Relaxed structures: In0.0625Al0.3125Ga0.625Sb/AlSb on GaSb(110)

Each layer is strained to the substrate's lattice, and an alloy is one quasirandom cell.

Bulk In0.0625Al0.3125Ga0.625Sb, strained in its (110) plane (In0.0625Al0.3125Ga0.625Sb), relaxed in r2SCAN+rVV10:
{"group": "Pm", "cell": {"a": 8.741, "b": 8.639, "c": 12.218, "beta": 90.0}, "sites": [["Al", "1a", 0.374, 0, 0.4988], ["Al", "1a", 0.8752, 0, 0.9999], ["Al", "1b", 0.8758, 0.5, 0.4994], ["Al", "2c", 0.6227, 0.2518, 0.7519], ["Ga", "1a", 0.3743, 0, 0], ["Ga", "1b", 0.3743, 0.5, 0.4988], ["Ga", "1b", 0.3748, 0.5, 0], ["Ga", "1b", 0.8755, 0.5, 0.0007], ["Ga", "2c", 0.1269, 0.2527, 0.2471], ["Ga", "2c", 0.1278, 0.2522, 0.7519], ["Ga", "2c", 0.623, 0.2526, 0.2473], ["In", "1a", 0.8755, 0, 0.4988], ["Sb", "1a", 0.1263, 0, 0.8751], ["Sb", "1a", 0.1339, 0, 0.3675], ["Sb", "1a", 0.6157, 0, 0.3682], ["Sb", "1a", 0.6234, 0, 0.8764], ["Sb", "1b", 0.1262, 0.5, 0.3746], ["Sb", "1b", 0.1264, 0.5, 0.8779], ["Sb", "1b", 0.6238, 0.5, 0.3752], ["Sb", "1b", 0.624, 0.5, 0.8788], ["Sb", "2c", 0.3741, 0.2513, 0.625], ["Sb", "2c", 0.3747, 0.2514, 0.1234], ["Sb", "2c", 0.8752, 0.2511, 0.126], ["Sb", "2c", 0.8762, 0.2592, 0.6323]]}

A superlattice of the two layers (42 Al, 20 Ga, 2 In and 64 Sb atoms), relaxed in r2SCAN:
128
Lattice="8.6394 0 0 0 12.218 0 0 0 35.0207" pbc="T T T"
Sb 2.243 4.496 1.098
Sb 6.396 4.496 1.098
In 0 6.126 1.076
Al 4.32 6.12 1.102
Sb 2.165 10.675 1.108
Sb 6.475 10.675 1.108
Al 0 12.216 1.113
Ga 4.32 12.203 1.101
Sb 0 1.516 3.303
Sb 4.32 1.485 3.293
Al 2.175 3.035 3.312
Al 6.464 3.035 3.312
Sb 4.32 7.635 3.302
Ga 2.182 9.195 3.312
Ga 6.458 9.194 3.312
Sb 0 7.715 3.359
Ga 0 0.002 5.479
Ga 4.32 0.002 5.474
Sb 2.17 4.582 5.485
Sb 6.47 4.582 5.485
Al 0 6.125 5.481
Ga 4.32 6.122 5.481
Sb 2.171 10.71 5.479
Sb 6.468 10.71 5.479
Sb 0 1.527 7.648
Sb 4.32 1.493 7.65
Ga 2.178 3.033 7.639
Ga 6.461 3.033 7.639
Sb 4.32 7.64 7.65
Sb 0 7.721 7.59
Ga 2.182 9.196 7.646
Ga 6.458 9.196 7.646
Al 0 0.004 9.84
Sb 2.241 4.492 9.84
Sb 6.398 4.492 9.84
Al 4.32 6.116 9.839
Sb 2.167 10.681 9.843
Sb 6.472 10.681 9.842
Ga 4.32 12.209 9.843
In 0 6.125 9.864
Sb 0 1.511 12.039
Sb 4.32 1.47 12.049
Sb 4.32 7.64 12.035
Ga 2.184 9.204 12.049
Ga 6.456 9.204 12.049
Al 2.178 3.027 12.051
Al 6.461 3.027 12.051
Sb 0 7.729 12.139
Ga 0 0.003 14.216
Ga 4.32 0.005 14.244
Sb 2.167 4.592 14.211
Sb 6.472 4.592 14.21
Ga 4.32 6.129 14.213
Sb 2.166 10.705 14.229
Sb 6.473 10.704 14.229
Al 0 6.133 14.253
Sb 0 1.541 16.374
Sb 4.32 1.547 16.391
Ga 2.161 3.071 16.379
Ga 6.478 3.071 16.379
Sb 4.32 7.645 16.382
Sb 0 7.652 16.424
Ga 2.162 9.174 16.385
Ga 6.477 9.174 16.385
Al 0 0.01 18.558
Al 4.32 0.012 18.568
Sb 2.159 4.573 18.563
Sb 6.481 4.573 18.563
Al 0 6.116 18.588
Al 4.32 6.114 18.564
Sb 2.162 10.687 18.561
Sb 6.478 10.687 18.561
Sb 0 1.517 20.757
Sb 4.32 1.521 20.763
Al 2.159 3.06 20.756
Al 6.48 3.06 20.756
Sb 0 7.631 20.772
Sb 4.32 7.628 20.758
Al 2.161 9.172 20.755
Al 6.479 9.172 20.754
Sb 2.161 10.684 22.949
Sb 6.479 10.684 22.949
Al 0 0.006 22.951
Al 4.32 0.006 22.952
Sb 2.16 4.573 22.95
Sb 6.48 4.573 22.95
Al 0 6.115 22.955
Al 4.32 6.115 22.952
Sb 0 1.517 25.145
Sb 4.32 1.518 25.143
Al 2.16 3.058 25.142
Al 6.479 3.058 25.142
Sb 0 7.633 25.137
Sb 4.32 7.629 25.144
Al 2.161 9.172 25.142
Al 6.478 9.172 25.142
Al 0 0.005 27.34
Al 4.32 0.007 27.336
Sb 2.159 4.574 27.333
Sb 6.48 4.574 27.333
Al 0 6.113 27.317
Al 4.32 6.114 27.336
Sb 2.161 10.682 27.337
Sb 6.479 10.682 27.337
Sb 0 1.52 29.533
Sb 4.32 1.532 29.519
Al 2.158 3.066 29.528
Al 6.482 3.066 29.528
Sb 0 7.62 29.503
Sb 4.32 7.621 29.534
Al 2.159 9.162 29.525
Al 6.48 9.162 29.525
Al 0 0.006 31.726
Al 4.32 0.005 31.697
Sb 2.161 4.565 31.732
Sb 6.479 4.565 31.732
Al 0 6.108 31.69
Al 4.32 6.109 31.729
Sb 2.165 10.689 31.708
Sb 6.474 10.689 31.708
Sb 0 7.704 33.805
Sb 0 1.505 33.93
Sb 4.32 1.469 33.914
Al 2.176 3.026 33.911
Al 6.464 3.026 33.911
Sb 4.32 7.624 33.923
Al 2.179 9.193 33.909
Al 6.46 9.193 33.909
